Relaxed crystal structures

Gd2BeO4 (Cmc21), relaxed in r2SCAN:
{"group": "Cmc2_1", "cell": {"a": 11.699, "b": 5.559, "c": 5.341}, "sites": [["Gd", "8b", 0.1483, 0.2768, 0.5], ["Be", "4a", 0, 0.1507, 0.9451], ["O", "4a", 0, 0.0562, 0.2261], ["O", "4a", 0, 0.4007, 0.8359], ["O", "8b", 0.2424, -0.008, 0.2504]]}
